Relaxed structures: Ti4NbN5

In Ti4NbN5, a fraction x of the Nb atoms was replaced by W. Every composition used one cell of 20 atoms with 2 of these sites, and the atoms and the lattice relaxed.

Ti4NbN5 (Fmmm), relaxed in r2SCAN (VASP) (doubtful: the k-mesh, or the interpolation on it, may be too coarse):
{"group": "Fmmm", "cell": {"a": 4.278, "b": 4.286, "c": 21.377}, "sites": [["N", "4b", 0, 0, 0.5], ["N", "8i", 0, 0, 0.1025], ["N", "8i", 0, 0, 0.2995], ["Nb", "4a", 0, 0, 0], ["Ti", "8i", 0, 0, 0.2007], ["Ti", "8i", 0, 0, 0.398]]}

Ti4NbN5 (Fmmm), relaxed in PBEsol (GPAW) (doubtful: the k-mesh, or the interpolation on it, may be too coarse):
{"group": "Fmmm", "cell": {"a": 4.246, "b": 4.254, "c": 21.22}, "sites": [["N", "4b", 0, 0, 0.5], ["N", "8i", 0, 0, 0.1023], ["N", "8i", 0, 0, 0.2996], ["Nb", "4a", 0, 0, 0], ["Ti", "8i", 0, 0, 0.2007], ["Ti", "8i", 0, 0, 0.3982]]}

Ti8NbWN10 (Cmmm), unstable to distortion according to a learned potential, relaxed in PBEsol (GPAW) (doubtful: the k-mesh, or the interpolation on it, may be too coarse):
{"group": "Cmmm", "cell": {"a": 4.244, "b": 21.168, "c": 4.238}, "sites": [["N", "2b", 0, 0.5, 0], ["N", "2d", 0, 0, 0.5], ["N", "4i", 0, 0.1014, 0], ["N", "4i", 0, 0.2997, 0], ["N", "4j", 0, 0.2001, 0.5], ["N", "4j", 0, 0.3978, 0.5], ["Nb", "2c", 0, 0.5, 0.5], ["Ti", "4i", 0, 0.201, 0], ["Ti", "4i", 0, 0.3983, 0], ["Ti", "4j", 0, 0.1011, 0.5], ["Ti", "4j", 0, 0.2994, 0.5], ["W", "2a", 0, 0, 0]]}

Ti4WN5 (Fmmm), relaxed in r2SCAN (VASP) (doubtful: the k-mesh, or the interpolation on it, may be too coarse):
{"group": "Fmmm", "cell": {"a": 4.261, "b": 4.266, "c": 21.261}, "sites": [["N", "4b", 0, 0, 0.5], ["N", "8i", 0, 0, 0.1016], ["N", "8i", 0, 0, 0.3], ["Ti", "8i", 0, 0, 0.2009], ["Ti", "8i", 0, 0, 0.3993], ["W", "4a", 0, 0, 0]]}

Ti4WN5 (Fmmm), relaxed in PBEsol (GPAW) (doubtful: the k-mesh, or the interpolation on it, may be too coarse):
{"group": "Fmmm", "cell": {"a": 4.233, "b": 4.236, "c": 21.11}, "sites": [["N", "4b", 0, 0, 0.5], ["N", "8i", 0, 0, 0.1014], ["N", "8i", 0, 0, 0.3], ["Ti", "8i", 0, 0, 0.2008], ["Ti", "8i", 0, 0, 0.3991], ["W", "4a", 0, 0, 0]]}
